Relaxed crystal structures

RbCuHfS3 (Cmcm), relaxed in r2SCAN+rVV10:
{"group": "Cmcm", "cell": {"a": 3.717, "b": 14.529, "c": 9.733}, "sites": [["Rb", "4c", 0, 0.2569, 0.25], ["Cu", "4c", 0, 0.5369, 0.25], ["Hf", "4a", 0, 0, 0], ["S", "4c", 0, 0.942, 0.25], ["S", "8f", 0, 0.3826, 0.5497]]}

KCuThS3 (Cmcm), relaxed in r2SCAN+rVV10:
{"group": "Cmcm", "cell": {"a": 4.066, "b": 13.652, "c": 10.558}, "sites": [["K", "4c", 0, 0.2565, 0.25], ["Cu", "4c", 0, 0.533, 0.25], ["Th", "4a", 0, 0, 0], ["S", "4c", 0, 0.9358, 0.25], ["S", "8f", 0, 0.3715, 0.5693]]}

RbCuTeS3 (P213), relaxed in r2SCAN+rVV10:
{"group": "P2_13", "cell": {"a": 8.983}, "sites": [["Rb", "4a", 0.9054, 0.9054, 0.9054], ["Cu", "4a", 0.1563, 0.1563, 0.1563], ["Te", "4a", 0.6521, 0.6521, 0.6521], ["S", "12b", -0.0301, 0.181, 0.318]]}

CsCuTeS3 (P213), relaxed in r2SCAN+rVV10:
{"group": "P2_13", "cell": {"a": 9.126}, "sites": [["Cs", "4a", 0.9182, 0.9182, 0.9182], ["Cu", "4a", 0.146, 0.146, 0.146], ["Te", "4a", 0.6593, 0.6593, 0.6593], ["S", "12b", -0.0379, 0.1615, 0.305]]}

RbCuTeS3 (P21/c), relaxed in r2SCAN+rVV10:
{"group": "P2_1/c", "cell": {"a": 7.386, "b": 10.499, "c": 8.045, "beta": 105.87}, "sites": [["Rb", "4e", 0.0253, 0.2366, 0.3837], ["Cu", "4e", 0.4186, 0.7493, 0.4801], ["Te", "4e", 0.4341, 0.5018, 0.7323], ["S", "4e", 0.2403, 0.5646, 0.9124], ["S", "4e", 0.2417, 0.5626, 0.455], ["S", "4e", 0.3946, 0.2273, 0.2243]]}

TlCuTeS3 (P213), relaxed in r2SCAN+rVV10:
{"group": "P2_13", "cell": {"a": 8.803}, "sites": [["Tl", "4a", 0.3632, 0.3632, 0.3632], ["Cu", "4a", 0.0884, 0.0884, 0.0884], ["Te", "4a", 0.6935, 0.6935, 0.6935], ["S", "12b", 0.0818, 0.5744, 0.2242]]}

CsCuSeS3 (P213), relaxed in r2SCAN+rVV10:
{"group": "P2_13", "cell": {"a": 8.91}, "sites": [["Cs", "4a", 0.3286, 0.3286, 0.3286], ["Cu", "4a", 0.1019, 0.1019, 0.1019], ["Se", "4a", 0.6847, 0.6847, 0.6847], ["S", "12b", 0.0652, 0.6195, 0.2184]]}

RbCuTeS3 (Pbca), relaxed in r2SCAN+rVV10:
{"group": "Pbca", "cell": {"a": 14.2, "b": 10.499, "c": 8.05}, "sites": [["Rb", "8c", 0.0128, 0.2371, 0.3769], ["Cu", "8c", 0.2094, 0.7492, 0.3751], ["Te", "8c", 0.217, 0.5018, 0.6234], ["S", "8c", 0.1202, 0.5643, 0.8525], ["S", "8c", 0.1207, 0.5628, 0.3948], ["S", "8c", 0.1975, 0.2273, 0.1246]]}

RbCuTeS3 (Pmn21), relaxed in r2SCAN+rVV10:
{"group": "Pmn2_1", "cell": {"a": 8.136, "b": 8.473, "c": 9.219}, "sites": [["Rb", "2a", 0, 0.1169, 0.945], ["Rb", "2a", 0, 0.4174, 0.6854], ["Te", "2a", 0, 0.9371, 0.5617], ["Te", "2a", 0, 0.5074, 0.1402], ["Cu", "4b", 0.2444, 0.2707, 0.4011], ["S", "2a", 0, 0.2634, 0.276], ["S", "2a", 0, 0.7841, 0.7838], ["S", "4b", 0.2279, 0.1072, 0.6034], ["S", "4b", 0.2794, 0.5316, 0.4767]]}
